Relaxed surfaces of Sr2InAl3 (Cm)

Miller indices refer to the conventional cell with roughly a = 11.3 Å, b = 4.9 Å, c = 8.0 Å, beta = 134.4°. A slab's termination, or an adsorbate's site, needn't be the most stable one. Unless it was free, the lattice is the bulk crystal's, which may come from another functional.

A (001) slab with H added as an adsorbate (Al12HIn4Sr8), relaxed in RPBE with the first 14 atoms held:
25
Lattice="2.4684 5.747 0 -7.4052 5.747 0 0 0 24.6462" pbc="T T F"
Sr -2.468 2.107 6.377
Sr -4.937 7.854 6.377
In -4.937 4.415 6.552
In 0 4.415 6.552
Al -2.468 5.498 7.672
Al -4.937 11.245 7.672
Al 0 2.311 8.762
Al -2.468 8.058 8.762
Al -2.468 3.385 9.638
Al -4.937 9.132 9.638
Sr -4.937 5.653 9.904
Sr 0 5.653 9.904
Sr 0 2.261 12.242
Sr -2.468 8.008 12.242
In -2.449 4.549 12.409
In -4.954 10.305 12.416
Al -4.937 5.672 13.438
Al -0.001 5.659 13.499
Al -2.424 2.433 14.629
Al -4.982 8.18 14.613
Al -2.478 9.26 15.255
Al 0.001 3.533 15.35
Sr -2.522 5.737 15.769
Sr -7.361 5.791 15.788
H -4.951 4.365 16.737

A (001) slab with H added as an adsorbate (Al12HIn4Sr8), relaxed in RPBE with the first 14 atoms held:
25
Lattice="2.4684 5.747 0 -7.4052 5.747 0 0 0 24.6462" pbc="T T F"
Sr -2.468 2.107 6.377
Sr -4.937 7.854 6.377
In -4.937 4.415 6.552
In 0 4.415 6.552
Al -2.468 5.498 7.672
Al -4.937 11.245 7.672
Al 0 2.311 8.762
Al -2.468 8.058 8.762
Al -2.468 3.385 9.638
Al -4.937 9.132 9.638
Sr -4.937 5.653 9.904
Sr 0 5.653 9.904
Sr 0 2.261 12.242
Sr -2.468 8.008 12.242
In -2.461 4.575 12.424
In -4.942 10.339 12.413
Al -4.953 5.723 13.382
Al 0 5.723 13.495
Al -2.457 2.496 14.646
Al -4.945 8.109 14.955
Al -2.479 9.347 15.206
Al -0.003 3.63 15.296
Sr -7.285 5.917 15.82
Sr -2.603 5.912 15.817
H -4.901 7.023 16.354
